Relaxed crystal structures

AlSiS3 (C2/m), relaxed in r2SCAN+rVV10:
{"group": "C2/m", "cell": {"a": 5.942, "b": 10.3, "c": 6.631, "beta": 108.02}, "sites": [["Al", "4g", 0, 0.1676, 0], ["Si", "4i", 0.4379, 0, 0.8246], ["S", "4i", 0.2326, 0, 0.244], ["S", "8j", 0.2612, 0.3236, 0.2424]]}

Sn2P2S6 (R-3), relaxed in r2SCAN+rVV10:
{"group": "R-3", "cell": {"a": 6.586, "c": 19.211}, "sites": [["Sn", "6c", 0, 0, 0.1885], ["P", "6c", 0, 0, 0.4425], ["S", "18f", 0.2587, 0.9191, 0.08]]}

ZnHfS3 (Cmc21), relaxed in r2SCAN+rVV10:
{"group": "Cmc2_1", "cell": {"a": 3.716, "b": 18.905, "c": 6.099}, "sites": [["Hf", "4a", 0, 0.3383, 0.235], ["Zn", "4a", 0, 0.8878, 0.8317], ["S", "4a", 0, 0.7736, 1.0174], ["S", "4a", 0, 0.8881, 0.4594], ["S", "4a", 0, 0.4397, 0.9864]]}

GaGeS3 (R-3), relaxed in r2SCAN+rVV10:
{"group": "R-3", "cell": {"a": 6.077, "c": 18.967}, "sites": [["Ga", "6c", 0, 0, 0.1663], ["Ge", "6c", 0, 0, 0.4388], ["S", "18f", 0.335, 0.0275, 0.0839]]}

Be2P2S6 (C2/m), relaxed in r2SCAN+rVV10:
{"group": "C2/m", "cell": {"a": 5.708, "b": 9.899, "c": 6.581, "beta": 106.88}, "sites": [["Be", "4g", 0, 0.1686, 0], ["P", "4i", 0.4414, 0, 0.8299], ["S", "4i", 0.233, 0, 0.2376], ["S", "8j", 0.2549, 0.3256, 0.2348]]}
